Relaxed surfaces of Y2Se3O12 (Pbcn)

Miller indices refer to the conventional cell with roughly a = 13.2 Å, b = 9.6 Å, c = 9.7 Å. A slab's termination, or an adsorbate's site, needn't be the most stable one. Unless it was free, the lattice is the bulk crystal's, which may come from another functional.

A (100) slab (48 O, 12 Se and 8 Y atoms), relaxed in r2SCAN with the first 24 atoms held:
68
Lattice="9.6225 0 0 0 9.6803 0 0 0 27.81" pbc="T T F"
O 8.957 3.094 11.778
O 0.665 7.934 11.778
Y 7.221 4.47 12.177
Y 2.401 9.31 12.177
O 4.155 0.968 12.563
Se 5.779 1.148 12.552
O 5.467 5.808 12.563
Se 3.844 5.988 12.552
O 6.134 2.679 13.005
O 3.488 7.519 13.005
O 6.458 0.08 13.586
O 3.165 4.92 13.586
O 1.646 0.08 14.224
O 7.976 4.92 14.224
O 1.323 2.679 14.805
O 8.3 7.519 14.805
O 8.967 0.968 15.247
O 0.656 5.808 15.247
Se 0.967 1.148 15.258
Se 8.655 5.988 15.258
Y 2.41 4.47 15.632
Y 7.212 9.31 15.632
O 4.146 3.094 16.032
O 5.477 7.934 16.032
O 6.614 4.702 7.663
O 3.009 9.542 7.663
O 6.127 2.115 8.309
O 3.495 6.955 8.309
O 4.198 3.903 8.63
O 5.424 8.743 8.63
Se 5.856 3.718 8.662
Se 3.767 8.559 8.662
Y 7.104 0.35 9.145
Y 2.518 5.19 9.145
O 8.91 1.688 9.482
O 0.713 6.528 9.482
O 1.15 3.543 9.823
O 8.472 8.383 9.823
O 6.3 3.93 10.246
O 3.323 8.77 10.246
Se 0.246 2.413 10.593
Se 9.377 7.253 10.593
O 6.38 0.821 11.072
O 3.242 5.661 11.072
O 1.235 1.321 11.295
O 8.387 6.161 11.295
O 6.047 1.321 16.515
O 3.576 6.161 16.515
O 1.569 0.821 16.738
O 8.054 5.661 16.738
Se 5.057 2.413 17.217
Se 4.565 7.253 17.217
O 1.489 3.93 17.564
O 8.134 8.77 17.564
O 5.961 3.543 17.987
O 3.661 8.383 17.987
O 4.098 1.688 18.328
O 5.524 6.528 18.328
Y 2.293 0.35 18.665
Y 7.33 5.19 18.665
Se 1.045 3.718 19.148
Se 8.578 8.559 19.148
O 9.009 3.903 19.18
O 0.613 8.743 19.18
O 1.316 2.115 19.501
O 8.306 6.955 19.501
O 1.802 4.702 20.147
O 7.82 9.542 20.147
